Relaxed surfaces of Sc2RuIn (P4/mmm)

Miller indices refer to the conventional cell with roughly a = 3.3 Å, c = 7.1 Å. A slab's termination, or an adsorbate's site, needn't be the most stable one. Unless it was free, the lattice is the bulk crystal's, which may come from another functional.

A (001) slab (2 In, 2 Ru and 4 Sc atoms), relaxed in r2SCAN with the first 4 atoms held:
8
Lattice="3.2973 0 0 0 3.2973 0 0 0 27.0739" pbc="T T F"
Sc 0 0 6.231
Ru 1.649 1.649 7.656
Sc 0 0 9.232
In 1.649 1.649 11.262
Sc 0 0 13.308
Ru 1.649 1.649 14.817
Sc 0 0 16.317
In 1.649 1.649 18.32

A (001) slab with N added as an adsorbate (8 In, 1 N, 8 Ru and 16 Sc atoms), relaxed in r2SCAN with the first 16 atoms held:
33
Lattice="6.5945 0 0 0 6.5945 0 0 0 27.0739" pbc="T T F"
In 1.649 1.649 6.252
In 4.946 1.649 6.252
In 1.649 4.946 6.252
In 4.946 4.946 6.252
Sc 0 0 8.255
Sc 3.297 0 8.255
Sc 0 3.297 8.255
Sc 3.297 3.297 8.255
Ru 1.649 1.649 9.756
Ru 4.946 1.649 9.756
Ru 1.649 4.946 9.756
Ru 4.946 4.946 9.756
Sc 0 0 11.262
Sc 3.297 0 11.262
Sc 0 3.297 11.262
Sc 3.297 3.297 11.262
In 1.649 1.649 13.269
In 4.946 1.649 13.312
In 1.649 4.946 13.312
In 4.946 4.946 13.411
Sc 0.04 0.04 15.353
Sc 3.258 0.04 15.353
Sc 0.04 3.258 15.353
Sc 3.258 3.258 15.353
Ru 4.946 4.946 16.626
Ru 1.649 1.649 16.931
Ru 4.946 1.649 16.874
Ru 1.649 4.946 16.874
Sc 3.392 3.392 18.379
Sc 6.501 3.392 18.379
Sc 3.392 6.501 18.379
Sc 6.501 6.501 18.378
N 4.947 4.947 18.768

A (001) slab with O added as an adsorbate (8 In, 1 O, 8 Ru and 16 Sc atoms), relaxed in r2SCAN with the first 16 atoms held:
33
Lattice="6.5945 0 0 0 6.5945 0 0 0 27.0739" pbc="T T F"
In 1.649 1.649 6.252
In 4.946 1.649 6.252
In 1.649 4.946 6.252
In 4.946 4.946 6.252
Sc 0 0 8.255
Sc 3.297 0 8.255
Sc 0 3.297 8.255
Sc 3.297 3.297 8.255
Ru 1.649 1.649 9.756
Ru 4.946 1.649 9.756
Ru 1.649 4.946 9.756
Ru 4.946 4.946 9.756
Sc 0 0 11.262
Sc 3.297 0 11.262
Sc 0 3.297 11.262
Sc 3.297 3.297 11.262
In 4.946 4.946 13.247
In 4.946 1.649 13.281
In 1.649 4.946 13.281
In 1.649 1.649 13.36
Sc 3.331 3.331 15.293
Sc 6.56 3.331 15.293
Sc 3.331 6.56 15.293
Sc 6.56 6.56 15.293
Ru 1.649 1.649 16.626
Ru 4.946 1.649 16.867
Ru 1.649 4.946 16.867
Ru 4.946 4.946 16.918
Sc 0.062 0.062 18.325
Sc 3.235 0.062 18.325
Sc 0.062 3.235 18.325
Sc 3.235 3.235 18.325
O 1.649 1.649 18.79
